Relaxed structures from a DFT study of gaseous MoFCl4; name: tetrachlorofluoromolybdenum

They can include metastable forms and fragments. An ion may have rearranged or come apart. Learned potentials proposed many of the starting structures.

The cation of MoFCl4 (4 Cl, 1 F and 1 Mo atoms, charge +1, singlet), relaxed in ωB97X-D3(BJ):
6
pbc="F F F"
Mo 0.012 -0.013 -0.016
F 0.884 -0.992 -1.287
Cl -1.041 1.172 1.511
Cl 1.94 0.421 0.864
Cl -1.043 -1.819 0.542
Cl -0.752 1.231 -1.614

The anion of MoFCl4 (4 Cl, 1 F and 1 Mo atoms, charge -1, triplet), relaxed in ωB97X-D3(BJ):
6
pbc="F F F"
Mo -0.005 -0.03 -0.048
F -0.187 -1.014 -1.605
Cl -1.804 0.95 0.926
Cl 2.023 0.224 0.936
Cl -0.391 -2.037 1.18
Cl 0.364 1.906 -1.39
